Relaxed point defects in Mg2PdO4 (P4122)

Each is one defect in a periodic cell, named by the atoms that it adds and removes. Nearby atoms may have rearranged, and its site needn't be the most stable one. Unless it was free, the lattice is the bulk crystal's, which may come from another functional.

O in place of one Mg atom (Mg31O65Pd16, charge -1, atomic moments summing to 0.9 μB), loosely relaxed in r2SCAN:
112
Lattice="6.0049 6.0049 -8.45 6.0049 -6.0049 -8.45 -6.0049 6.0049 -8.45" pbc="T T T"
O 4.503 3.128 -21.229
O 4.457 5.876 -21.19
Pd 3.013 4.516 -21.124
Mg 6.054 4.546 -21.117
O 7.548 3.081 -20.988
O 2.894 4.485 -19.123
Pd 7.497 2.985 -18.988
O 6.129 4.432 -19.025
O 2.884 1.523 -18.944
O 6.133 1.534 -18.946
O 8.908 1.508 -18.893
O 2.904 7.535 -18.928
Mg 4.503 4.497 -17.946
O 1.552 0.12 -16.962
O 1.527 2.88 -17.021
O 7.547 2.864 -16.981
O 1.559 6.117 -16.957
O 1.536 8.901 -17.01
O 7.583 0.116 -16.935
Mg 6.009 1.445 -16.879
Pd 3.025 1.478 -16.9
Pd 9.029 1.481 -16.893
O 4.463 6.124 -16.86
Mg 0.013 7.475 -16.912
Pd 3.013 7.487 -16.911
O 4.465 0.104 -16.84
O 10.507 0.13 -16.828
O 4.501 2.873 -16.802
Mg 7.491 4.513 -15.855
Mg 1.528 4.482 -15.832
O 3.162 1.544 -14.941
O 9.162 1.528 -14.882
O -0.097 1.705 -14.94
O 3.137 7.52 -14.906
Mg 10.479 -0.086 -14.799
O 5.893 1.534 -14.824
Pd 4.524 2.992 -14.793
O -0.127 4.51 -14.756
Mg -1.457 6.042 -14.785
Mg 4.562 6 -14.786
O -0.1 7.568 -14.838
Pd -1.47 9.005 -14.784
O 9.108 -1.549 -14.682
Mg 4.504 0.006 -14.75
O 3.134 4.49 -14.681
O 5.905 4.473 -14.741
O -0.12 10.466 -14.743
O 3.137 -1.554 -14.644
O 0.32 1.175 -13.818
Mg 7.511 1.508 -13.728
Mg 1.53 7.505 -13.735
O 4.49 3.13 -12.787
O -1.529 3.164 -12.801
Mg 6.017 -1.472 -12.679
O 4.48 -0.155 -12.69
Pd 3.005 4.526 -12.671
Mg 6.003 4.549 -12.691
Mg 0.022 4.556 -12.672
O -1.542 5.903 -12.726
O 4.487 5.896 -12.738
O 7.55 -2.88 -12.577
Pd 3.038 -1.535 -12.622
O 7.571 -0.122 -12.636
O 7.541 3.135 -12.576
O 1.558 5.904 -12.62
O 1.631 -0.243 -12.519
O 1.541 3.19 -12.525
Mg -1.427 1.518 -11.667
Mg 4.449 1.502 -11.661
Mg -1.489 7.516 -11.611
Mg 4.51 7.495 -11.65
O -3.111 4.49 -10.678
O 2.896 4.501 -10.658
O 6.143 -4.459 -10.564
Pd 7.506 -3.001 -10.578
O 2.907 -1.565 -10.62
O 6.147 -1.54 -10.613
Mg 1.489 0.002 -10.56
Mg 7.477 0.013 -10.574
Pd 1.49 3.02 -10.566
Pd 7.494 3.01 -10.573
O 0.121 4.475 -10.601
O 6.137 4.468 -10.614
Mg 1.475 6.003 -10.561
O 0.134 1.555 -10.506
O 6.12 1.559 -10.537
O 2.891 1.536 -10.435
Mg 4.535 -1.483 -9.509
Mg -1.5 4.502 -9.505
Mg 4.518 4.502 -9.511
Mg 6.034 -4.551 -8.585
O 1.563 0.122 -8.503
Mg 0.009 1.468 -8.459
O 1.533 2.87 -8.529
O 4.508 -3.117 -8.358
O 4.475 0.128 -8.398
Pd 3.01 1.487 -8.444
O -1.524 2.884 -8.359
O 4.489 2.891 -8.339
Mg -4.47 4.537 -7.358
Mg 1.486 4.484 -7.397
Pd 4.503 -2.928 -6.354
O -0.099 1.543 -6.408
O 3.134 1.528 -6.432
Pd -1.461 2.992 -6.344
O -0.12 4.464 -6.29
O 3.102 -1.477 -6.231
Mg 1.502 1.505 -5.288
O -1.436 3.072 -4.354
Pd 3.004 -1.458 -4.228
O 1.55 -0.108 -4.178
Mg 1.49 0.002 -2.13

O in place of one Pd atom (Mg32O65Pd15, charge -2), loosely relaxed in r2SCAN:
112
Lattice="6.0049 6.0049 -8.45 6.0049 -6.0049 -8.45 -6.0049 6.0049 -8.45" pbc="T T T"
Mg 4.566 6.014 -23.259
O 4.504 3.143 -21.275
O 4.479 5.905 -21.198
Mg 6.001 4.552 -21.12
O 7.511 3.117 -21.015
Mg 4.497 7.497 -20.081
O 2.891 4.5 -19.156
O 6.109 4.461 -19.058
O 6.091 1.554 -18.957
Pd 7.465 3 -19.002
O 8.873 1.52 -18.906
O 2.877 7.515 -18.919
Mg 4.469 4.447 -17.918
O 1.403 2.957 -17.089
O 7.54 2.863 -17.004
O 1.557 6.114 -16.954
O 1.512 8.861 -17.029
O 4.238 -0.008 -16.887
O 7.491 0.136 -16.939
O 10.51 0.126 -16.865
Mg 0.101 1.502 -16.932
Mg 5.872 1.532 -16.896
Pd 9.004 1.471 -16.903
O 4.456 6.13 -16.857
Pd 3.001 7.471 -16.909
O 4.621 3.016 -16.674
O 2.902 0.615 -16.563
Mg 1.566 4.429 -15.884
Mg 7.484 4.5 -15.858
Mg 1.516 10.394 -15.801
O -0.072 1.533 -14.857
O 9.145 1.519 -14.901
O 3.124 7.528 -14.899
O -0.103 7.564 -14.857
O 5.835 -1.499 -14.75
O 5.872 1.53 -14.833
Pd -1.448 2.992 -14.814
O -0.089 4.454 -14.753
Mg -1.438 5.999 -14.813
Mg 4.566 6.006 -14.782
Pd -1.472 9.016 -14.815
O 9.141 -1.508 -14.721
Mg 4.428 0.09 -14.719
Pd 4.552 3.049 -14.725
O 5.941 4.545 -14.715
O -0.109 10.468 -14.749
O 3.107 -1.527 -14.647
O 3.138 4.526 -14.634
O 3.237 1.645 -14.448
Mg 7.499 1.501 -13.767
Mg 1.526 1.544 -13.684
Mg 1.509 7.499 -13.728
O 4.475 -2.888 -12.779
O -1.497 3.115 -12.801
O -1.537 5.882 -12.765
O 7.539 -2.837 -12.656
Mg 6.014 -1.463 -12.669
Pd 9.018 -1.471 -12.706
O 4.464 -0.163 -12.657
O 7.568 -0.104 -12.652
O 4.508 3.219 -12.666
Mg 0.006 4.56 -12.685
Mg 6.016 4.573 -12.686
O 4.45 5.923 -12.704
Pd 2.996 -1.49 -12.644
O 1.539 -0.124 -12.6
O 7.537 3.117 -12.594
Pd 3.001 4.557 -12.637
O 1.525 5.914 -12.605
O 1.502 3.166 -12.521
Mg 4.466 1.526 -11.668
Mg -1.534 7.531 -11.643
O -3.112 4.463 -10.739
Mg -4.425 6.086 -10.666
O -3.169 7.58 -10.718
Pd 7.502 -3.003 -10.587
O 2.872 -1.533 -10.643
O 6.104 -1.511 -10.639
Mg 1.45 0 -10.555
Mg 7.453 -0.022 -10.578
Pd 7.484 3.003 -10.589
O 0.1 4.473 -10.598
O 2.865 4.51 -10.624
O 6.182 4.507 -10.606
O 6.149 -4.487 -10.53
O 2.862 1.535 -10.46
O 0.108 1.565 -10.509
O 6.114 1.557 -10.542
Pd 1.471 3.024 -10.54
Mg 1.434 6.024 -10.543
Mg -1.545 4.407 -9.57
Mg 4.544 -1.509 -9.512
Mg 4.532 4.515 -9.53
O -4.279 5.897 -8.617
O 1.552 0.129 -8.504
Mg 6.008 1.449 -8.481
Pd 3.006 1.489 -8.458
O 1.52 2.884 -8.531
O 4.476 -3.149 -8.363
O 4.458 0.123 -8.416
Mg -0.002 1.461 -8.439
O 4.493 2.883 -8.375
O -1.525 2.872 -8.343
Mg 1.473 4.521 -7.38
O 3.147 1.521 -6.459
O -0.112 1.575 -6.379
O 3.152 -1.537 -6.282
Pd -1.484 3.016 -6.333
Mg 1.535 1.522 -5.274
Pd 3.018 -1.493 -4.28
O 1.566 -0.144 -4.253
Mg -1.489 1.517 -3.138

O in place of one Pd atom (Mg32O65Pd15, charge -4), loosely relaxed in r2SCAN:
112
Lattice="6.0049 6.0049 -8.45 6.0049 -6.0049 -8.45 -6.0049 6.0049 -8.45" pbc="T T T"
Mg 4.575 6.03 -23.283
O 5.901 4.471 -23.186
O 4.496 3.163 -21.268
O 4.471 5.934 -21.209
Mg 6.002 4.576 -21.125
O 7.501 3.133 -21.013
O 2.844 1.575 -19.113
O 2.906 4.522 -19.138
O 6.107 4.478 -19.061
O 6.112 1.571 -18.988
Pd 1.522 3.019 -19.005
Pd 7.477 3.02 -19.004
O 8.898 1.555 -18.937
O 2.875 7.536 -18.915
Mg 4.472 4.424 -17.909
O 1.445 3.012 -17.061
O 7.695 0.22 -17.003
O 7.587 2.893 -17.011
O 1.521 6.133 -16.957
O 1.49 8.857 -17.027
O 10.558 0.179 -16.888
Mg 5.981 1.475 -16.877
Pd 9.099 1.534 -16.938
Mg 0.16 1.551 -16.895
O 4.438 6.118 -16.858
Pd 2.983 7.476 -16.901
O 4.714 2.973 -16.71
Mg 1.531 4.478 -15.873
Mg 7.47 4.51 -15.861
Mg 1.56 10.425 -15.811
Mg 4.482 0.027 -14.873
O 9.187 1.556 -14.921
O 3.078 7.496 -14.895
O -0.124 7.584 -14.854
O -0.071 1.576 -14.824
O 5.925 1.571 -14.772
Pd -1.437 3.036 -14.808
Pd 4.545 3.001 -14.773
Mg -1.465 6.037 -14.803
Mg 4.536 5.981 -14.794
O 9.111 -1.479 -14.72
O -0.097 4.514 -14.733
O 3.12 4.494 -14.665
O 5.917 4.522 -14.72
O 3.128 -1.57 -14.58
O 3.24 1.55 -14.64
O 5.891 -1.677 -14.533
Mg 7.559 1.504 -13.76
Mg 1.583 1.53 -13.741
Mg 1.476 7.513 -13.719
O -1.524 3.138 -12.798
O -1.554 5.916 -12.758
O 4.453 -2.915 -12.717
Pd 9.011 -1.448 -12.706
O 4.468 -0.158 -12.655
O 4.469 3.179 -12.719
Pd 2.99 4.541 -12.667
Mg -0.019 4.569 -12.676
Mg 6.001 4.559 -12.706
O 4.437 5.907 -12.717
O 7.557 -2.841 -12.595
Pd 3.007 -1.484 -12.616
Mg 6.009 -1.468 -12.598
O 1.551 -0.105 -12.603
O 7.568 -0.086 -12.628
O 7.537 3.127 -12.6
O 1.496 3.15 -12.562
O 1.52 5.912 -12.613
Mg 4.469 1.521 -11.673
Mg -1.515 1.526 -11.63
Mg -1.546 7.554 -11.629
O -3.136 4.477 -10.753
O 2.851 4.509 -10.652
O 6.114 4.466 -10.683
O 2.869 -1.497 -10.598
O 6.122 -1.486 -10.602
Mg 1.451 0.015 -10.552
Mg 7.466 0 -10.563
Pd 1.439 3.028 -10.565
Pd 7.469 3.018 -10.593
O 0.058 4.453 -10.636
Mg 1.419 6.027 -10.553
Mg -4.455 6.086 -10.591
O 6.149 -4.436 -10.527
O 2.862 1.546 -10.459
O 0.095 1.553 -10.515
O 6.103 1.557 -10.541
Mg 4.544 -1.464 -9.501
Mg 4.525 4.554 -9.521
Mg -1.661 4.599 -9.406
O 1.464 2.918 -8.558
O -4.723 5.875 -8.601
O 1.531 0.153 -8.496
Pd 2.975 1.529 -8.456
Mg 5.986 1.477 -8.476
O 4.433 0.169 -8.409
Mg -0.032 1.469 -8.44
O 4.469 2.918 -8.372
O -3.223 5.655 -8.396
O 4.565 -3.062 -8.345
O -1.549 2.864 -8.306
O -0.704 5.67 -8.206
Mg 1.004 4.676 -7.619
O 3.115 1.558 -6.455
O -0.133 1.514 -6.369
Pd 4.509 3.051 -6.359
O 3.142 -1.5 -6.3
Pd -1.495 2.965 -6.273
Mg 1.506 1.56 -5.274
Pd 2.994 -1.464 -4.276
O 1.536 -0.114 -4.236
Mg -1.474 1.488 -3.132

O in place of one Pd atom (Mg32O65Pd15, charge -1, atomic moments summing to 0.9 μB), loosely relaxed in r2SCAN:
112
Lattice="6.0049 6.0049 -8.45 6.0049 -6.0049 -8.45 -6.0049 6.0049 -8.45" pbc="T T T"
Mg 4.561 6.018 -23.254
O 4.5 3.147 -21.269
O 4.47 5.901 -21.193
Mg 6.003 4.555 -21.121
O 7.518 3.121 -21.014
Mg 4.497 7.499 -20.078
O 2.882 4.497 -19.15
O 6.109 4.459 -19.06
O 6.095 1.544 -18.958
Pd 7.468 2.999 -19.002
O 8.876 1.521 -18.905
O 2.88 7.527 -18.91
Mg 4.471 4.458 -17.925
O 1.389 2.981 -17.091
O 7.54 2.868 -17.003
O 1.557 6.126 -16.951
O 1.522 8.879 -17.017
O 7.503 0.133 -16.939
O 10.513 0.134 -16.864
O 3 0.807 -16.892
Mg 0.07 1.532 -16.912
Mg 5.929 1.528 -16.894
Pd 9.008 1.475 -16.901
O 4.453 6.127 -16.852
Pd 3.004 7.476 -16.901
O 4.244 -0.005 -16.825
O 4.621 2.987 -16.71
Mg 1.539 4.455 -15.879
Mg 7.476 4.495 -15.845
Mg 1.532 10.401 -15.78
O 9.141 1.522 -14.898
O 3.128 7.529 -14.892
O 5.846 -1.505 -14.758
O -0.086 1.543 -14.847
O 5.874 1.525 -14.837
Pd -1.46 2.999 -14.802
Pd 4.516 3.003 -14.775
Mg -1.444 6.003 -14.806
Mg 4.555 5.995 -14.781
O -0.103 7.568 -14.848
Pd -1.472 9.02 -14.809
O -0.107 10.475 -14.753
O 9.141 -1.507 -14.712
Mg 4.477 0.058 -14.703
O -0.099 4.458 -14.744
O 3.128 4.497 -14.653
O 5.899 4.479 -14.713
O 3.121 -1.522 -14.64
O 3.196 1.58 -14.601
Mg 7.504 1.506 -13.756
Mg 1.512 1.53 -13.693
Mg 1.511 7.497 -13.724
O 4.48 -2.886 -12.773
O -1.508 3.121 -12.79
O -1.54 5.883 -12.753
Mg 6.014 -1.461 -12.673
Pd 9.011 -1.467 -12.699
O 4.463 -0.146 -12.656
O 4.487 3.164 -12.714
Pd 3.003 4.538 -12.654
Mg 6.001 4.546 -12.678
Mg 0.006 4.554 -12.682
O 4.451 5.902 -12.707
O 7.529 -2.843 -12.637
Pd 3 -1.485 -12.64
O 1.544 -0.122 -12.6
O 7.562 -0.104 -12.645
O 7.536 3.118 -12.578
O 1.538 5.901 -12.609
O 1.51 3.147 -12.533
Mg -1.509 7.535 -11.66
Mg 4.481 1.519 -11.627
O -3.115 4.481 -10.714
O -3.189 7.585 -10.745
Pd 7.497 -3.001 -10.577
O 2.87 -1.534 -10.64
O 6.113 -1.526 -10.637
Mg 7.459 -0.01 -10.571
Pd 7.488 3.01 -10.574
O 0.111 4.47 -10.599
O 2.872 4.497 -10.641
O 6.171 4.502 -10.593
O 6.142 -4.482 -10.515
Mg 1.449 -0.002 -10.547
O 2.865 1.528 -10.452
O 0.107 1.563 -10.506
O 6.124 1.561 -10.526
Pd 1.475 3.015 -10.544
Mg 1.447 6.017 -10.548
Mg -1.528 4.402 -9.569
Mg 4.536 -1.507 -9.509
Mg 4.521 4.516 -9.52
O 1.55 0.123 -8.49
Pd 3.004 1.484 -8.452
Mg 6.009 1.457 -8.466
O 1.521 2.884 -8.537
O -4.22 5.986 -8.533
O 4.469 -3.135 -8.351
O 4.46 0.124 -8.413
Mg 0 1.457 -8.437
O 4.487 2.884 -8.366
O -1.519 2.875 -8.335
Mg 1.488 4.516 -7.383
O 3.144 1.529 -6.452
O -0.116 1.561 -6.377
O 3.138 -1.533 -6.264
Pd -1.48 3.01 -6.327
Mg 1.528 1.518 -5.277
Pd 3.009 -1.485 -4.264
O 1.547 -0.145 -4.246
Mg -1.494 1.506 -3.145
Mg 1.537 0.058 -2.201

O in place of one Pd atom (Mg32O65Pd15, charge -3, atomic moments summing to 0.9 μB), loosely relaxed in r2SCAN:
112
Lattice="6.0049 6.0049 -8.45 6.0049 -6.0049 -8.45 -6.0049 6.0049 -8.45" pbc="T T T"
Mg 4.558 6.032 -23.277
O 5.894 4.48 -23.189
O 4.491 3.167 -21.266
O 4.465 5.932 -21.205
Mg 5.999 4.578 -21.125
O 7.509 3.139 -21.011
O 2.906 4.515 -19.128
O 6.113 4.477 -19.059
O 6.121 1.569 -18.99
Pd 1.525 3.016 -18.997
Pd 7.483 3.023 -19.006
O 8.903 1.559 -18.936
O 2.88 7.543 -18.906
Mg 4.48 4.439 -17.917
O 1.458 2.984 -17.055
O 7.701 0.213 -17.012
O 7.578 2.896 -17.013
O 1.527 6.138 -16.952
O 1.508 8.875 -17.018
O 10.541 0.179 -16.887
Mg 5.994 1.452 -16.891
Pd 9.089 1.541 -16.938
Mg 0.106 1.564 -16.908
O 4.438 6.117 -16.853
Pd 2.988 7.483 -16.894
O 4.676 2.94 -16.73
Mg 1.521 4.485 -15.877
Mg 7.472 4.509 -15.851
Mg 1.556 10.434 -15.797
Mg 4.531 -0.011 -14.851
O 9.176 1.562 -14.922
O 3.083 7.493 -14.891
O -0.079 1.578 -14.839
O 5.92 1.561 -14.79
Pd -1.447 3.041 -14.803
Pd 4.528 2.975 -14.804
Mg -1.466 6.044 -14.8
Mg 4.531 5.976 -14.791
O -0.128 7.592 -14.844
O 9.104 -1.478 -14.711
O 3.233 1.52 -14.712
O -0.104 4.51 -14.74
O 3.116 4.473 -14.683
O 5.889 4.475 -14.726
O 3.131 -1.569 -14.577
O 5.897 -1.68 -14.526
Mg 7.553 1.51 -13.753
Mg 1.563 1.52 -13.748
Mg 1.478 7.516 -13.719
O -1.522 3.144 -12.796
O -1.554 5.913 -12.752
O 4.456 -2.906 -12.714
Pd 9.008 -1.448 -12.699
O 4.459 -0.137 -12.666
O 4.465 3.151 -12.747
Pd 2.993 4.527 -12.68
Mg 5.995 4.545 -12.704
Mg -0.009 4.566 -12.685
O 4.44 5.894 -12.72
O 7.552 -2.841 -12.576
Pd 3.007 -1.48 -12.617
Mg 6.01 -1.462 -12.588
O 1.557 -0.103 -12.609
O 7.566 -0.082 -12.622
O 1.507 3.137 -12.577
O 7.539 3.131 -12.588
O 1.536 5.903 -12.626
Mg -1.514 1.528 -11.63
Mg 4.484 1.523 -11.638
Mg -1.533 7.556 -11.632
O -3.132 4.491 -10.737
O 0.078 4.451 -10.65
O 2.861 4.502 -10.671
O 6.121 4.474 -10.666
O -3.167 7.579 -10.664
O 2.87 -1.493 -10.61
O 6.129 -1.489 -10.591
Mg 7.473 0.005 -10.556
Pd 1.451 3.022 -10.575
Pd 7.481 3.021 -10.583
Mg 1.437 6.027 -10.568
O 6.148 -4.439 -10.525
Mg 1.451 0.017 -10.549
O 2.866 1.541 -10.452
O 0.099 1.557 -10.515
O 6.118 1.568 -10.525
Mg 4.537 -1.454 -9.5
Mg 4.511 4.549 -9.519
Mg -1.609 4.577 -9.429
O 1.463 2.92 -8.569
O -4.699 5.913 -8.592
O 1.533 0.151 -8.488
Pd 2.975 1.533 -8.451
Mg 5.994 1.486 -8.461
O 4.434 0.176 -8.404
Mg -0.03 1.47 -8.44
O 4.467 2.919 -8.367
O -3.254 5.751 -8.375
O 4.549 -3.048 -8.339
O -1.55 2.866 -8.3
O -0.729 5.668 -8.207
Mg 1.01 4.673 -7.614
O 3.115 1.562 -6.451
O -0.135 1.512 -6.366
Pd 4.502 3.054 -6.357
O 3.136 -1.499 -6.276
Pd -1.497 2.961 -6.267
Mg 1.506 1.566 -5.274
Pd 3 -1.463 -4.267
O 1.533 -0.12 -4.246
Mg -1.476 1.486 -3.142
Mg 1.531 0.082 -2.168

O in place of one Pd atom (Mg32O65Pd15, charge +1, atomic moments summing to 0.9 μB), loosely relaxed in r2SCAN:
112
Lattice="6.0049 6.0049 -8.45 6.0049 -6.0049 -8.45 -6.0049 6.0049 -8.45" pbc="T T T"
Mg 4.553 6.014 -23.251
O 4.491 3.143 -21.256
O 4.459 5.891 -21.19
Mg 6.002 4.548 -21.12
O 7.527 3.122 -21.012
Mg 4.493 7.498 -20.079
O 2.872 4.497 -19.137
O 6.113 4.459 -19.056
O 6.1 1.549 -18.952
Pd 1.503 3.001 -19.006
Pd 7.476 3.005 -19.003
O 8.88 1.527 -18.903
O 2.883 7.531 -18.91
Mg 4.481 4.501 -17.946
O 1.418 2.993 -17.088
O 7.537 2.888 -17.003
O 1.553 6.134 -16.955
O 1.525 8.881 -17.023
O 7.517 0.147 -16.938
O 10.498 0.137 -16.864
O 3.003 0.794 -16.931
Mg 0.031 1.51 -16.903
Mg 5.969 1.536 -16.907
Pd 9.01 1.489 -16.901
Pd 3.004 7.485 -16.901
O 4.187 -0.001 -16.849
O 4.453 6.133 -16.847
O 4.575 2.984 -16.723
Mg 1.538 4.519 -15.843
Mg 1.531 10.375 -15.762
O -0.082 1.545 -14.856
O 5.866 1.519 -14.863
O 9.143 1.53 -14.897
O 3.125 7.531 -14.892
O 5.863 -1.518 -14.754
Pd -1.459 3.003 -14.805
Pd 4.507 2.993 -14.79
O -0.102 4.459 -14.752
Mg -1.446 6.012 -14.805
Mg 4.55 6.009 -14.78
O -0.103 7.574 -14.841
Pd -1.476 9.021 -14.803
O 9.135 -1.508 -14.694
Mg 4.519 0.014 -14.707
O 5.88 4.444 -14.737
O 3.135 4.488 -14.659
O -0.111 10.478 -14.749
O 3.133 -1.513 -14.646
O 3.199 1.561 -14.629
Mg 7.505 1.502 -13.756
Mg 1.475 1.52 -13.666
Mg 1.514 7.498 -13.721
O 4.485 -2.882 -12.771
O -1.511 3.119 -12.794
O 4.488 3.14 -12.756
Mg 6.015 -1.465 -12.675
Pd 9.009 -1.474 -12.689
O 4.451 -0.127 -12.673
Pd 3.006 4.533 -12.657
Mg 5.999 4.537 -12.677
Mg 0.007 4.552 -12.679
O -1.543 5.88 -12.749
O 4.459 5.892 -12.714
O 7.532 -2.874 -12.572
Pd 3 -1.485 -12.645
O 1.548 -0.126 -12.604
O 7.556 -0.112 -12.639
O 7.531 3.12 -12.584
O 1.548 5.892 -12.614
O 1.518 3.145 -12.541
Mg -1.48 7.525 -11.67
Mg 4.485 1.524 -11.604
O -3.127 4.491 -10.712
O 2.877 4.496 -10.653
O -3.175 7.56 -10.683
O 2.868 -1.527 -10.648
O 6.123 -1.546 -10.626
Mg 7.46 0.01 -10.573
Pd 7.489 3.009 -10.578
O 0.117 4.474 -10.6
O 6.155 4.493 -10.598
Mg 1.457 6.016 -10.553
O 6.147 -4.479 -10.494
Mg 1.448 0.004 -10.545
O 2.864 1.53 -10.45
O 0.107 1.568 -10.511
O 6.124 1.564 -10.525
Pd 1.478 3.016 -10.546
Mg -1.528 4.366 -9.595
Mg 4.508 -1.49 -9.511
Mg 4.51 4.513 -9.515
O 1.551 0.129 -8.488
Mg 6.005 1.467 -8.463
O 1.523 2.89 -8.542
O -4.187 6.003 -8.517
O 4.491 -3.118 -8.353
O 4.458 0.131 -8.413
Mg 0.003 1.464 -8.439
Pd 3.004 1.494 -8.449
O 4.484 2.891 -8.358
O -1.521 2.874 -8.33
Mg 1.496 -1.495 -7.393
Mg 1.502 4.517 -7.391
O 3.142 1.533 -6.448
O -0.117 1.559 -6.375
O 3.145 -1.532 -6.258
Pd -1.481 3.006 -6.326
Mg 1.523 1.518 -5.292
Pd 3.009 -1.49 -4.26
O 1.549 -0.139 -4.245
Mg -1.498 1.501 -3.151
Mg 1.498 0.024 -2.214

Mg in place of one O atom (Mg33O63Pd16, charge +2), loosely relaxed in r2SCAN:
112
Lattice="6.0049 6.0049 -8.45 6.0049 -6.0049 -8.45 -6.0049 6.0049 -8.45" pbc="T T T"
Mg 4.567 5.972 -23.264
O 4.495 3.125 -21.227
O 4.6 5.984 -21.157
Mg 6.057 4.419 -21.109
Pd 3.058 4.572 -21.101
O 7.6 3.063 -21.01
Mg 4.274 7.549 -19.977
O 6.166 4.401 -19.053
O 2.902 4.556 -19.093
O 6.157 1.509 -18.981
O 2.883 1.552 -18.977
Pd 1.53 3.038 -18.988
Pd 7.532 2.951 -19.012
O 8.932 1.476 -18.9
O 2.775 7.603 -18.877
Mg 4.544 4.511 -17.972
O 7.609 0.091 -16.96
O 7.572 2.854 -17.006
O 1.492 6.321 -17.043
O 1.51 8.987 -17.013
O 1.602 0.166 -16.908
Mg 6.054 1.437 -16.926
Pd 9.048 1.46 -16.902
O 1.566 2.931 -16.889
O 4.411 6.157 -16.89
Pd 2.985 7.577 -16.909
O 4.501 0.119 -16.816
O 10.509 0.111 -16.843
Pd 3.091 1.526 -16.83
O 4.549 2.878 -16.841
Mg 1.473 4.766 -16.087
O 5.89 1.528 -14.866
O 9.171 1.522 -14.888
Pd 4.517 2.954 -14.886
O 3.141 7.541 -14.913
O -0.111 7.554 -14.854
Mg 4.669 -0.085 -14.813
O -0.008 1.559 -14.755
Pd -1.456 2.988 -14.796
O 0.03 4.355 -14.767
O 2.977 4.358 -14.76
O 5.9 4.496 -14.754
Mg -1.445 6.017 -14.807
Mg 4.536 5.996 -14.83
Pd -1.475 9.008 -14.783
O 3.182 -1.516 -14.678
O 9.156 -1.511 -14.657
Mg 1.584 2.757 -14.706
O -0.103 10.451 -14.71
Mg 7.509 1.531 -13.759
Mg 1.521 7.493 -13.75
O 4.445 3.096 -12.857
O 4.547 -2.892 -12.796
O 4.48 -0.127 -12.772
Mg 0.44 1.25 -12.805
O -1.471 3.081 -12.783
O -1.527 5.879 -12.764
O 4.409 5.865 -12.774
Pd 3.056 -1.521 -12.678
Mg 6.046 -1.449 -12.662
O 1.485 3.031 -12.68
Pd -2.987 4.526 -12.692
Pd 2.992 4.498 -12.717
Mg 5.995 4.537 -12.713
Mg -0.006 4.573 -12.66
O 1.582 -0.221 -12.586
O 7.605 -0.074 -12.628
O 7.535 3.14 -12.58
O 1.55 5.865 -12.643
O 7.603 -2.824 -12.525
Mg 4.456 1.508 -11.683
Mg -1.486 7.499 -11.628
O 2.94 -1.59 -10.669
O 0.125 1.489 -10.738
O 2.893 4.437 -10.716
O -3.108 4.505 -10.69
O 6.112 4.546 -10.652
O 6.163 -1.506 -10.575
Mg 7.413 0.086 -10.603
O 6.059 1.644 -10.554
Pd 1.493 2.972 -10.612
Pd 7.44 3.079 -10.572
O 0.135 4.431 -10.63
Mg -4.494 6.042 -10.561
Mg 1.491 5.983 -10.576
O 6.165 -4.42 -10.534
Mg 1.535 -0.109 -10.52
O 2.87 1.483 -10.475
Mg 4.524 -1.513 -9.502
Mg -1.494 4.528 -9.504
Mg 4.515 4.509 -9.529
O 1.51 2.858 -8.629
Mg 6.037 -4.574 -8.505
O 1.546 0.109 -8.515
Mg -0.002 1.439 -8.467
Pd 3.001 1.471 -8.465
Mg 5.96 1.571 -8.488
O 4.472 0.123 -8.403
O -1.48 2.889 -8.362
O 4.534 -3.145 -8.337
O 4.438 2.913 -8.34
Mg 1.521 -1.514 -7.399
Mg 1.56 4.47 -7.418
Mg -4.473 4.57 -7.35
O 3.124 1.532 -6.461
O -0.092 1.531 -6.392
O 3.175 -1.549 -6.255
Pd -1.432 2.99 -6.347
O -0.029 4.4 -6.278
Mg 1.531 1.526 -5.27
O 1.577 -0.125 -4.208
Mg -1.477 1.486 -3.188
